Relaxed structures: P4/nmm Bi2OS2(001) on R-3 La4Ti3O12(10-14)

4 cells of Bi2OS2(001) on 1 of La4Ti3O12(10-14), with [110] along [1-210]; the film is strained by −0.7% and −3.4% in the plane and +2.0% along its normal. The learned potential PET-MAD placed the film on the substrate, for up to three pairs of terminations. DFT then relaxed up to 6 Å on each side of the interface, with the rest of the substrate held and the rest of the film rigid, and the same atoms of each slab alone.

The interface (32 Bi, 20 La, 76 O, 32 S and 15 Ti atoms), relaxed in r2SCAN+rVV10:
175
Lattice="5.5496 0 0 0 10.8004 0 0 0 60.48" pbc="T T F"
O 0.248 5.388 6.502
O 3.499 6.895 6.782
La 2.281 4.884 7.172
Ti 5.168 6.651 7.655
O 5.436 8.558 8.053
O 1.618 10.687 8.069
La 2.636 8.349 8.388
O 1.364 3.321 8.73
O 1.369 6.355 8.666
Ti 0.116 10.243 8.996
O 3.977 3.528 9.076
O 4.219 6.295 9.197
O 5.262 1.197 9.64
La 2.8 1.381 9.564
Ti 0.018 3.215 9.931
O 3.785 9.83 9.869
O 1.006 9.719 10.473
La 2.8 4.988 10.711
O 2.484 7.594 10.816
O 0.377 4.798 10.923
La 0.034 7.266 10.97
O 1.51 2.439 11.292
Ti 2.813 9.216 11.607
O 4.236 2.857 11.674
O 3.073 0.432 12.115
La 5.547 0.335 12.224
O 4.01 6.045 12.536
O 4.377 8.87 12.488
Ti 2.775 2.246 12.767
O 1.173 6.421 13.046
O 1.539 9.247 12.999
La 0 4.16 13.347
O 2.454 4.064 13.415
O 1.229 1.687 13.829
Ti 2.775 6.063 13.934
O 4.001 2.016 14.275
La 0 7.913 14.561
O 5.183 10.452 14.634
O 3.141 7.691 14.769
La 2.775 10.23 14.843
O 4.324 5.327 15.128
Ti 0 1.28 15.469
O 1.546 5.656 15.575
O 0.32 3.279 15.989
La 2.775 3.184 16.057
O 1.602 0.922 16.357
O 1.236 8.897 16.405
Ti 0 5.097 16.636
O 4.314 1.298 16.868
O 3.948 9.273 16.915
La 2.775 7.011 17.216
O 5.229 6.916 17.284
O 4.004 4.538 17.697
Ti 0 8.914 17.803
O 1.226 4.868 18.144
La 2.775 10.764 18.43
O 2.409 2.503 18.503
O 0.366 10.543 18.638
La 0 2.282 18.712
O 1.549 8.179 18.997
Ti 2.775 4.132 19.338
O 4.321 8.508 19.444
La 0 6.035 19.925
O 3.095 6.13 19.857
O 4.377 3.773 20.226
O 4.01 0.948 20.273
Ti 2.775 7.949 20.505
O 1.545 4.166 20.734
O 1.159 1.332 20.854
La 0.008 9.826 21.052
O 2.472 9.761 21.142
O 1.302 7.312 21.577
Ti 2.769 0.982 21.666
O 4.006 7.721 21.996
La 5.54 2.918 22.346
O 5.17 5.395 22.408
O 3.092 2.6 22.51
La 2.778 5.247 22.52
O 4.438 0.296 22.816
Ti 5.545 7.03 23.347
O 1.765 0.383 23.392
O 0.317 9.001 23.515
La 2.79 8.889 23.754
O 1.302 4.045 24.184
O 1.62 6.732 24.21
Ti 0.024 10.786 24.236
O 4.228 7.005 24.584
O 4.011 3.979 24.701
O 5.515 1.826 24.773
La 2.869 1.887 24.949
O 4.115 10.336 25.376
Ti 0.196 3.675 25.581
La 2.96 5.522 26.003
S 1.483 10.234 26.457
O 1.739 3.196 26.601
O 5.317 5.128 26.65
Bi 4.767 10.295 27.553
S 4.486 2.105 27.735
Bi 2.164 2.448 28.905
Bi 5.374 5.051 29.036
S 2.695 5.16 28.983
S 5.249 7.591 28.959
Bi 2.089 8.515 29.27
S 0.843 10.654 30.01
S 2.912 2.437 31.445
S 2.713 7.91 31.621
S 0.003 5.18 31.673
Bi 0.006 2.486 32.889
Bi 2.78 5.186 32.889
Bi 0.006 7.886 32.889
Bi 2.78 10.586 32.889
O 1.393 1.135 34.171
O 4.167 1.135 34.169
O 1.392 3.836 34.169
O 4.167 3.836 34.171
O 1.393 6.536 34.171
O 4.167 6.536 34.169
O 1.392 9.236 34.169
O 4.167 9.236 34.171
Bi 2.785 2.487 35.452
Bi 0.011 5.187 35.452
Bi 2.785 7.887 35.452
Bi 0.011 10.588 35.452
S 0.007 2.486 36.848
S 2.782 5.186 36.848
S 0.007 7.886 36.848
S 2.782 10.586 36.848
Bi 0.008 2.485 39.36
Bi 2.783 5.185 39.36
Bi 0.008 7.885 39.36
Bi 2.783 10.585 39.36
S 2.782 2.483 39.816
S 0.007 5.184 39.816
S 2.782 7.884 39.816
S 0.007 10.584 39.816
S 0.006 2.487 42.719
S 2.781 5.188 42.719
S 0.006 7.888 42.719
S 2.781 10.588 42.719
Bi 2.781 2.485 43.176
Bi 0.006 5.186 43.176
Bi 2.781 7.886 43.176
Bi 0.006 10.586 43.176
S 2.78 2.487 45.69
S 0.005 5.187 45.69
S 2.78 7.887 45.69
S 0.005 10.587 45.69
Bi 0.006 2.486 47.087
Bi 2.78 5.186 47.087
Bi 0.006 7.886 47.087
Bi 2.78 10.586 47.087
O 1.393 1.135 48.369
O 4.167 1.135 48.367
O 1.392 3.836 48.367
O 4.167 3.836 48.369
O 1.393 6.536 48.369
O 4.167 6.536 48.367
O 1.392 9.236 48.367
O 4.167 9.236 48.369
Bi 2.785 2.487 49.65
Bi 0.011 5.187 49.65
Bi 2.785 7.887 49.65
Bi 0.011 10.588 49.65
S 0.008 2.488 51.027
S 2.782 5.189 51.027
S 0.008 7.889 51.027
S 2.782 10.589 51.027
Bi 5.549 2.488 53.525
Bi 2.774 5.189 53.525
Bi 5.549 7.889 53.525
Bi 2.774 10.589 53.525
S 2.781 2.487 53.981
S 0.007 5.187 53.981
S 2.781 7.887 53.981
S 0.007 10.587 53.981

The strained slab of P4/nmm Bi2OS2(001) alone (32 Bi, 16 O and 32 S atoms), relaxed in r2SCAN+rVV10:
80
Lattice="5.5496 0 0 0 10.8004 0 0 0 40.32" pbc="T T F"
S 0.05 2.523 7.475
S 2.825 5.223 7.475
S 0.05 7.923 7.475
S 2.825 10.623 7.475
Bi 2.819 2.523 7.9
Bi 0.044 5.223 7.9
Bi 2.819 7.923 7.9
Bi 0.044 10.623 7.9
S 2.82 2.522 10.393
S 0.045 5.222 10.393
S 2.82 7.922 10.393
S 0.045 10.622 10.393
Bi 0.046 2.522 11.781
Bi 2.821 5.222 11.781
Bi 0.046 7.922 11.781
Bi 2.821 10.622 11.781
O 1.433 1.171 13.063
O 4.207 1.171 13.061
O 1.433 3.871 13.061
O 4.208 3.871 13.063
O 1.433 6.572 13.063
O 4.207 6.572 13.061
O 1.433 9.272 13.061
O 4.208 9.272 13.063
Bi 2.826 2.523 14.344
Bi 0.051 5.223 14.344
Bi 2.826 7.923 14.344
Bi 0.051 10.623 14.344
S 0.048 2.522 15.74
S 2.823 5.222 15.74
S 0.048 7.922 15.74
S 2.823 10.622 15.74
Bi 0.049 2.52 18.252
Bi 2.824 5.221 18.252
Bi 0.049 7.921 18.252
Bi 2.824 10.621 18.252
S 2.822 2.519 18.707
S 0.048 5.22 18.707
S 2.822 7.92 18.707
S 0.048 10.62 18.707
S 0.047 2.523 21.611
S 2.822 5.223 21.611
S 0.047 7.924 21.611
S 2.822 10.624 21.611
Bi 2.822 2.521 22.068
Bi 0.047 5.221 22.068
Bi 2.822 7.921 22.068
Bi 0.047 10.622 22.068
S 2.821 2.523 24.582
S 0.046 5.223 24.582
S 2.821 7.923 24.582
S 0.046 10.623 24.582
Bi 0.046 2.522 25.979
Bi 2.821 5.222 25.979
Bi 0.046 7.922 25.979
Bi 2.821 10.622 25.979
O 1.433 1.171 27.261
O 4.207 1.171 27.259
O 1.433 3.871 27.259
O 4.208 3.871 27.261
O 1.433 6.572 27.261
O 4.207 6.572 27.259
O 1.433 9.272 27.259
O 4.208 9.272 27.261
Bi 2.826 2.523 28.542
Bi 0.051 5.223 28.542
Bi 2.826 7.923 28.542
Bi 0.051 10.623 28.542
S 0.048 2.524 29.919
S 2.823 5.224 29.919
S 0.048 7.924 29.919
S 2.823 10.625 29.919
Bi 0.04 2.524 32.417
Bi 2.814 5.224 32.417
Bi 0.04 7.924 32.417
Bi 2.814 10.625 32.417
S 2.822 2.523 32.873
S 0.047 5.223 32.873
S 2.822 7.923 32.873
S 0.047 10.623 32.873

The interface (32 Bi, 20 La, 76 O, 32 S and 15 Ti atoms), relaxed in r2SCAN+rVV10:
175
Lattice="5.5496 0 0 0 10.8004 0 0 0 60.48" pbc="T T F"
O 5.124 5.248 6.599
La 5.199 3.057 7.095
O 4.414 0.734 7.628
O 5.278 8.518 7.746
Ti 5.392 6.598 7.786
O 1.58 10.659 7.921
La 2.609 8.466 8.452
O 1.194 3.181 8.626
Ti 5.471 10.429 8.626
O 1.391 6.423 8.656
O 4.096 3.354 9.043
O 4.173 6.457 9.092
La 2.748 1.23 9.478
O 0.038 1.12 9.927
O 3.855 9.797 9.86
Ti 0.077 3.112 10.202
O 1.105 9.56 10.309
La 2.774 5.04 10.435
O 0.352 4.849 10.833
O 2.547 7.534 10.82
La 0.008 7.34 11.022
O 1.744 2.701 11.209
Ti 2.744 9.196 11.55
O 4.412 2.777 11.712
O 2.99 0.451 12.009
La 5.545 0.202 12.147
O 4.01 6.045 12.518
O 4.377 8.87 12.471
Ti 2.775 2.246 12.75
O 1.173 6.421 13.029
O 1.539 9.247 12.982
La 0 4.16 13.33
O 2.454 4.064 13.398
O 1.229 1.687 13.811
Ti 2.775 6.063 13.917
O 4.001 2.016 14.258
La 0 7.913 14.543
O 5.183 10.452 14.617
O 3.141 7.691 14.752
La 2.775 10.23 14.825
O 4.324 5.327 15.111
Ti 0 1.28 15.452
O 1.546 5.656 15.557
La 2.775 3.184 16.039
O 0.32 3.279 15.971
O 1.602 0.922 16.34
O 1.236 8.897 16.387
Ti 0 5.097 16.619
O 4.314 1.298 16.85
O 3.948 9.273 16.898
La 2.775 7.011 17.198
O 5.229 6.916 17.266
O 4.004 4.538 17.68
Ti 0 8.914 17.786
O 1.226 4.868 18.127
La 2.775 10.764 18.412
O 2.409 2.503 18.486
O 0.366 10.543 18.62
La 0 2.282 18.694
O 1.549 8.179 18.98
Ti 2.775 4.132 19.32
O 4.321 8.508 19.426
O 3.095 6.13 19.84
La 0 6.035 19.908
O 4.377 3.773 20.208
O 4.01 0.948 20.256
Ti 2.775 7.949 20.487
O 1.555 4.176 20.744
O 1.186 1.328 20.77
La 5.529 9.923 21.097
O 2.468 9.778 21.211
O 1.243 7.34 21.542
Ti 2.779 1.006 21.675
O 3.996 7.685 21.907
La 0.046 2.88 22.222
O 5.17 5.308 22.434
O 3.113 2.65 22.512
La 2.789 5.195 23.033
Ti 5.508 7.049 23.009
O 4.183 0.351 23.07
O 1.479 0.631 23.325
O 0.216 9.038 23.398
La 2.778 8.988 23.706
O 1.414 6.851 24.207
O 1.256 3.65 24.313
O 4.182 6.993 24.382
Ti 0.05 10.655 24.596
La 2.874 1.739 24.818
O 3.991 3.912 24.836
O 5.403 1.659 25.481
O 4.224 9.797 25.501
Ti 0.002 3.704 25.632
O 1.352 9.837 25.603
La 0.073 7.734 25.956
O 0.395 5.264 26.545
S 2.461 0.96 27.978
S 3.345 6.397 28.066
S 5.143 3.102 28.354
Bi 5.48 0.44 28.507
S 0.471 8.478 28.843
Bi 0.228 5.738 28.872
Bi 2.613 3.324 28.982
Bi 3.05 8.75 29.102
S 5.471 0.339 31.078
S 2.709 2.909 31.419
S 5.419 5.613 31.467
S 2.79 8.302 31.522
Bi 2.714 0.224 32.807
Bi 5.489 2.924 32.807
Bi 2.714 5.624 32.807
Bi 5.489 8.324 32.807
O 1.326 1.573 34.089
O 4.1 1.573 34.087
O 1.325 4.273 34.087
O 4.101 4.273 34.089
O 1.326 6.973 34.089
O 4.1 6.973 34.087
O 1.325 9.674 34.087
O 4.101 9.674 34.089
Bi 5.494 0.225 35.37
Bi 2.719 2.925 35.37
Bi 5.494 5.625 35.37
Bi 2.719 8.325 35.37
S 2.715 0.224 36.766
S 5.49 2.924 36.766
S 2.715 5.624 36.766
S 5.49 8.324 36.766
Bi 2.716 0.222 39.278
Bi 5.491 2.922 39.278
Bi 2.716 5.622 39.278
Bi 5.491 8.322 39.278
S 5.49 0.221 39.733
S 2.715 2.921 39.733
S 5.49 5.621 39.733
S 2.715 8.322 39.733
S 2.715 0.225 42.637
S 5.49 2.925 42.637
S 2.715 5.625 42.637
S 5.49 8.325 42.637
Bi 5.489 0.223 43.094
Bi 2.715 2.923 43.094
Bi 5.489 5.623 43.094
Bi 2.715 8.323 43.094
S 5.488 0.225 45.608
S 2.714 2.925 45.608
S 5.488 5.625 45.608
S 2.714 8.325 45.608
Bi 2.714 0.224 47.005
Bi 5.489 2.924 47.005
Bi 2.714 5.624 47.005
Bi 5.489 8.324 47.005
O 1.326 1.573 48.287
O 4.1 1.573 48.285
O 1.325 4.273 48.285
O 4.101 4.273 48.287
O 1.326 6.973 48.287
O 4.1 6.973 48.285
O 1.325 9.674 48.285
O 4.101 9.674 48.287
Bi 5.494 0.225 49.568
Bi 2.719 2.925 49.568
Bi 5.494 5.625 49.568
Bi 2.719 8.325 49.568
S 2.716 0.226 50.945
S 5.491 2.926 50.945
S 2.716 5.626 50.945
S 5.491 8.326 50.945
Bi 2.707 0.226 53.443
Bi 5.482 2.926 53.443
Bi 2.707 5.626 53.443
Bi 5.482 8.326 53.443
S 5.49 0.225 53.899
S 2.715 2.925 53.899
S 5.49 5.625 53.899
S 2.715 8.325 53.899
